Relaxed structures: P63/mcm Sc5Si3(10-10) on Ia-3 Sc2O3(110)

3 cells of Sc5Si3(10-10) on 2 of Sc2O3(110), with [1-213] along [001]; the film is strained by +1.9% and −2.5% in the plane and +0.0% along its normal. The learned potential PET-MAD placed the film on the substrate, for up to three pairs of terminations. DFT then relaxed up to 6 Å on each side of the interface, with the rest of the substrate held and the rest of the film rigid, and the same atoms of each slab alone.

The interface (144 O, 156 Sc and 36 Si atoms), relaxed in r2SCAN+rVV10:
336
Lattice="5.6819 8.0354 0 -11.3638 8.0354 0 0 0 48" pbc="T T F"
O 0.885 1.275 7.387
O -8.208 6.831 7.382
O 0.315 6.831 7.382
O -1.956 9.31 7.387
Sc -3.897 2.942 7.503
O -4.955 4.7 7.545
O -6.112 9.026 7.472
O 2.411 9.026 7.472
Sc -6.738 10.978 7.503
O -7.796 12.736 7.545
Sc -1.196 1.28 7.688
O -1.998 3.292 7.7
Sc -6.881 5.369 7.665
Sc 1.642 5.369 7.665
O -3.697 7.355 7.744
O 4.826 7.355 7.744
Sc -4.037 9.315 7.688
O -4.838 11.327 7.7
Sc -10.138 7.319 7.832
Sc -1.615 7.319 7.832
O 0.819 4.048 8.867
Sc -7.284 8.191 8.886
Sc 1.239 8.191 8.886
O -2.022 12.084 8.867
O -7.834 10.309 9.026
O 0.689 10.309 9.026
Sc -4.203 6.022 9.126
Sc -7.044 14.057 9.126
Sc 1.431 2.044 9.19
O -2.148 5.714 9.176
Sc -1.41 10.079 9.19
O -4.989 13.749 9.176
O -6.322 6.366 9.293
O 2.201 6.366 9.293
Sc -1.215 3.912 9.487
O -9.348 8.085 9.546
O -0.825 8.085 9.546
Sc -4.056 11.947 9.487
O -0.637 1.825 9.556
O -3.478 9.86 9.556
Sc -6.876 4.875 10.758
Sc 1.647 4.875 10.758
O -3.662 7.302 10.805
O 4.861 7.302 10.805
O -6.51 8.752 10.788
O 2.013 8.752 10.788
O -4.745 4.79 10.875
O -7.586 12.826 10.875
Sc -1.639 6.75 10.976
Sc -7.302 10.771 11.001
Sc 1.221 10.771 11.001
Sc -4.48 14.786 10.976
O 1.902 2.85 11.134
O -2.433 3.157 11.058
O -0.4 5.02 11.133
O -0.94 10.886 11.134
O -5.274 11.193 11.058
O -3.241 13.055 11.133
Sc -4.477 9.169 11.225
Sc 4.046 9.169 11.225
O -6.621 5.987 12.444
O 1.902 5.987 12.444
Sc -4.464 6.17 12.444
Sc 4.059 6.17 12.444
O -9.194 7.935 12.37
O -0.671 7.935 12.37
O -0.413 2.155 12.618
O -3.254 10.191 12.618
Sc -1.421 4.018 12.692
Sc -7.102 8.035 12.692
Sc 1.42 8.035 12.692
Sc -4.261 12.053 12.692
O -2.428 5.88 12.766
O -5.269 13.916 12.766
Sc -9.741 9.901 12.94
Sc -1.218 9.901 12.94
O -7.584 10.084 12.94
O 0.939 10.084 12.94
O -5.011 8.136 13.014
O 3.512 8.136 13.014
Sc -9.741 6.888 14.183
Sc -1.218 6.888 14.183
O -2.428 3.023 14.268
O -0.413 4.885 14.342
O -4.743 5.217 14.273
O -5.269 11.058 14.268
O -3.254 12.921 14.342
O -7.584 13.253 14.273
Sc -1.218 1.291 14.432
Sc -6.9 5.309 14.432
Sc 1.623 5.309 14.432
Sc -4.059 9.327 14.432
O 1.902 3.248 14.522
O -0.939 11.283 14.522
O -7.705 7.311 14.59
O 0.818 7.311 14.59
O -10.546 8.762 14.595
O -2.023 8.762 14.595
Sc -4.464 3.157 14.68
Sc -7.305 11.192 14.68
O -4.864 8.032 15.849
O 3.659 8.032 15.849
Sc -1.623 4.161 15.923
O -2.17 6.255 15.923
Sc -4.464 12.197 15.923
O -5.011 14.29 15.923
O -7.852 9.715 16.098
O 0.671 9.715 16.098
Sc 1.42 2.009 16.172
O -0.671 2.338 16.245
Sc -4.261 6.027 16.172
Sc 4.261 6.027 16.172
Sc -1.421 10.044 16.172
O -3.512 10.374 16.245
O -6.353 5.798 16.42
O 2.17 5.798 16.42
Sc -6.9 7.892 16.42
Sc 1.623 7.892 16.42
O -3.659 4.021 16.494
O -6.5 12.056 16.494
Sc -1.218 0.861 17.663
O 2.023 3.291 17.748
Sc -4.059 8.896 17.663
O -0.818 11.326 17.748
O -0.818 4.742 17.753
O -10.425 8.805 17.821
O -1.902 8.805 17.821
O -3.659 12.777 17.753
Sc -1.623 6.744 17.911
Sc -7.305 10.762 17.911
Sc 1.218 10.762 17.911
Sc -4.464 14.78 17.911
O -8.11 7.168 18.001
O 0.413 7.168 18.001
O -3.78 6.836 18.07
O 4.743 6.836 18.07
O -6.095 9.03 18.075
O 2.428 9.03 18.075
Sc -7.305 5.165 18.16
Sc 1.218 5.165 18.16
O -3.512 3.917 19.329
O -6.353 11.952 19.329
O -0.939 1.969 19.403
Sc 1.218 2.152 19.403
O -3.78 10.005 19.403
Sc -1.623 10.188 19.403
O -6.095 6.173 19.577
O 2.428 6.173 19.577
Sc -1.421 4.018 19.651
Sc -7.102 8.035 19.651
Sc 1.42 8.035 19.651
O -8.11 9.898 19.725
O 0.413 9.898 19.725
Sc -4.261 12.053 19.651
Sc -4.059 5.883 19.899
O -1.902 6.066 19.899
Sc -6.9 13.919 19.899
O -4.743 14.101 19.899
O 0.671 4.119 19.973
O -2.17 12.154 19.973
Sc -4.059 2.87 21.142
Sc -6.9 10.905 21.142
O -8.11 7.04 21.227
O 0.413 7.04 21.227
O -10.425 9.235 21.232
O -1.902 9.235 21.232
O -6.095 8.903 21.301
O 2.428 8.903 21.301
Sc -1.218 1.291 21.391
Sc -6.9 5.309 21.391
Sc 1.623 5.309 21.391
Sc -4.059 9.327 21.391
O -2.023 3.294 21.549
O -3.78 7.266 21.481
O 4.743 7.266 21.481
O -4.864 11.329 21.549
O -4.864 4.745 21.554
Sc -10.146 7.174 21.639
Sc -1.623 7.174 21.639
O -7.705 12.78 21.554
O -2.031 12.033 22.741
O -7.873 10.295 22.849
O 0.82 4.047 22.865
Sc -7.307 8.182 22.857
Sc 1.216 8.184 22.894
O 0.689 10.261 22.881
Sc 1.407 2.03 23.133
O -2.157 5.68 23.055
Sc -4.25 6.006 23.084
Sc 4.269 6.053 23.14
O -6.341 6.365 23.135
Sc -1.42 10.03 23.072
O -5.001 13.759 23.064
O 2.174 6.373 23.244
O -3.512 9.806 23.336
Sc -4.049 11.898 23.322
O -0.672 1.795 23.419
Sc -1.205 3.863 23.391
O -0.833 8.026 23.43
O -9.325 8.068 23.484
Sc -1.211 12.894 24.526
O -4.761 4.742 24.682
Sc 1.66 4.934 24.736
O -3.691 7.278 24.66
O -6.544 8.796 24.652
O 4.949 7.356 24.75
O 2.013 8.8 24.76
Sc -7.277 10.812 24.801
O -7.576 12.888 24.794
Sc -1.662 6.753 24.898
O -0.951 10.833 24.932
Sc 1.191 10.766 24.895
O -5.281 11.206 24.873
Sc -4.385 14.779 24.882
O 1.95 2.838 25.045
O -3.242 12.994 24.958
O -2.394 3.134 25.059
O -0.414 5.059 25.09
Sc -4.513 9.133 25.069
Sc -1.589 1.168 25.312
O -6.676 6.132 26.015
Sc -4.661 6.206 26.207
O -0.697 7.947 26.172
O -3.335 10.139 26.3
Sc 4.203 6.276 26.355
Sc -4.185 11.985 26.435
O -9.161 7.893 26.527
Sc -7.011 7.997 26.525
Sc -1.438 9.758 26.548
Sc -1.428 4.113 26.575
O 2.015 6.023 26.553
Sc 1.365 8.091 26.576
O -5.08 13.877 26.609
O -2.666 5.782 26.709
O -0.296 2.261 26.766
Sc -9.528 9.893 26.82
O -7.408 10.107 26.78
O -5.052 8.08 26.853
O 3.472 8.108 26.922
O 0.693 10.094 26.871
Sc -3.874 14.647 28.205
Sc 2.247 5.923 28.645
Sc -6.688 10.525 28.597
Sc -2.865 6.044 28.711
Si -2.405 11.852 28.678
Sc -0.414 2.255 28.834
Sc 0.279 10.642 28.755
Si -6.108 5.237 28.908
Si -6.335 13.211 28.911
Si 2.19 3.328 29.125
Si -2.876 3.395 29.116
Si -0.342 5.06 29.092
Sc -2.966 9.495 30.418
Sc -0.252 7.32 30.494
Sc -6.092 7.38 30.451
Sc -8.996 9.221 30.518
Sc 2.487 9.317 30.624
Sc -6.048 15.308 30.573
Sc -4.588 12.335 30.774
Sc -4.524 4.407 31.111
Sc -7.495 12.289 31.231
Sc 1.035 4.282 31.287
Sc -1.734 4.351 31.341
Si -3.157 6.907 31.332
Si -5.984 9.915 31.328
Sc -1.698 12.425 31.251
Si -8.934 6.728 31.402
Si 2.475 6.739 31.422
Si -0.237 9.916 31.444
Si -0.359 1.792 31.538
Si -3.239 10.802 32.911
Si -3.2 2.729 33.019
Si -5.948 5.93 32.984
Si -0.321 5.942 33.022
Si -8.875 10.725 33.015
Si -5.951 13.885 32.962
Sc -7.428 8.322 33.298
Sc -4.583 8.358 33.342
Sc -1.746 8.373 33.321
Sc -10.282 8.312 33.417
Sc 1.089 8.334 33.407
Sc 3.92 8.288 33.387
Sc -0.333 3.346 33.995
Sc -3.176 5.285 33.994
Sc 2.506 5.285 33.994
Sc -6.015 11.381 33.995
Sc -0.333 11.381 33.995
Sc -3.176 13.321 33.994
Si -8.845 7.46 35.65
Si -3.163 7.46 35.65
Si 2.519 7.46 35.65
Si -0.335 1.169 35.651
Sc -3.17 2.353 35.65
Sc -6.018 6.277 35.651
Sc -0.336 6.277 35.651
Si -6.017 9.205 35.651
Si -0.335 9.205 35.651
Sc -8.852 10.389 35.65
Sc -3.17 10.389 35.65
Sc -6.018 14.312 35.651
Sc -0.33 3.322 37.303
Sc -3.174 5.308 37.304
Sc 2.508 5.308 37.304
Sc -6.011 11.358 37.303
Sc -0.33 11.358 37.303
Sc -3.174 13.344 37.304
Sc -10.273 8.335 37.925
Sc -7.431 8.331 37.93
Sc -4.591 8.335 37.925
Sc -1.75 8.331 37.93
Sc 1.091 8.335 37.925
Sc 3.932 8.331 37.93
Si -3.171 2.751 38.289
Si -6.011 5.88 38.29
Si -0.329 5.88 38.29
Si -8.853 10.786 38.289
Si -3.171 10.786 38.289
Si -6.011 13.915 38.29
Si -0.334 1.852 39.961
Si -8.857 6.783 39.96
Si -3.175 6.783 39.96
Si 2.507 6.783 39.96
Si -6.016 9.888 39.961
Si -0.334 9.888 39.961
Sc -4.591 4.313 40.103
Sc -1.751 4.312 40.102
Sc 1.091 4.313 40.103
Sc -7.433 12.348 40.102
Sc -4.591 12.349 40.103
Sc -1.751 12.348 40.102
Sc -6.01 7.263 40.621
Sc -0.328 7.263 40.621
Sc -8.854 9.408 40.626
Sc -3.172 9.408 40.626
Sc 2.51 9.408 40.626
Sc -6.01 15.298 40.621

The strained slab of P63/mcm Sc5Si3(10-10) alone (60 Sc and 36 Si atoms), relaxed in r2SCAN+rVV10:
96
Lattice="5.6819 8.0354 0 -11.3638 8.0354 0 0 0 25.6" pbc="T T F"
Sc -0.321 2.746 6.839
Sc -3.157 5.918 6.838
Sc 2.525 5.92 6.839
Sc -6.003 10.782 6.839
Sc -0.32 10.782 6.839
Sc -3.156 13.955 6.838
Si -3.159 3.279 6.984
Si -6 5.385 6.983
Si -0.318 5.385 6.983
Si -8.841 11.316 6.984
Si -3.159 11.316 6.984
Si -6 13.421 6.983
Sc -6.002 7.334 8.688
Sc -0.32 7.334 8.688
Sc -8.838 9.366 8.688
Sc -3.157 9.367 8.688
Sc 2.525 9.366 8.688
Sc -6.002 15.369 8.688
Sc -4.58 4.333 9.22
Sc -1.739 4.333 9.218
Sc 1.102 4.332 9.22
Sc -7.421 12.368 9.219
Sc -4.58 12.368 9.219
Sc -1.739 12.368 9.218
Si -0.318 1.863 9.455
Si -8.841 6.802 9.454
Si -3.16 6.802 9.454
Si 2.522 6.802 9.455
Si -6 9.898 9.454
Si -0.317 9.898 9.454
Si -3.161 2.763 11.077
Si -5.999 5.902 11.078
Si -0.317 5.902 11.078
Si -8.843 10.798 11.077
Si -3.161 10.798 11.077
Si -5.999 13.937 11.078
Sc -7.42 8.351 11.448
Sc -1.738 8.35 11.447
Sc 3.944 8.35 11.448
Sc -10.261 8.35 11.453
Sc -4.579 8.35 11.453
Sc 1.103 8.35 11.453
Sc -0.319 3.363 12.073
Sc -3.162 5.302 12.073
Sc 2.52 5.302 12.073
Sc -6.001 11.398 12.073
Sc -0.319 11.398 12.073
Sc -3.162 13.338 12.073
Si -0.321 1.186 13.73
Sc -3.156 2.37 13.729
Sc -6.004 6.294 13.73
Sc -0.322 6.294 13.73
Si -8.832 7.477 13.729
Si -3.15 7.477 13.729
Si 2.532 7.477 13.729
Si -6.003 9.222 13.73
Si -0.321 9.222 13.73
Sc -8.838 10.406 13.729
Sc -3.156 10.406 13.729
Sc -6.004 14.329 13.73
Sc -0.316 3.34 15.382
Sc -3.16 5.325 15.383
Sc 2.522 5.325 15.383
Sc -5.998 11.375 15.382
Sc -0.316 11.375 15.382
Sc -3.16 13.361 15.383
Sc -7.418 8.348 16.009
Sc -1.736 8.348 16.009
Sc 3.946 8.348 16.009
Sc -10.259 8.352 16.003
Sc -4.577 8.352 16.003
Sc 1.105 8.352 16.003
Si -3.157 2.768 16.368
Si -5.997 5.897 16.369
Si -0.315 5.897 16.369
Si -8.839 10.803 16.368
Si -3.157 10.803 16.368
Si -5.997 13.932 16.369
Si -0.32 1.869 18.04
Si -8.843 6.8 18.038
Si -3.161 6.8 18.038
Si 2.521 6.8 18.038
Si -6.002 9.905 18.04
Si -0.32 9.905 18.04
Sc -4.577 4.33 18.182
Sc -1.738 4.33 18.181
Sc 1.104 4.33 18.182
Sc -7.42 12.365 18.181
Sc -4.577 12.366 18.182
Sc -1.738 12.365 18.181
Sc -5.996 7.28 18.7
Sc -0.314 7.28 18.7
Sc -8.841 9.425 18.704
Sc -3.159 9.425 18.704
Sc 2.523 9.425 18.704
Sc -5.996 15.315 18.7
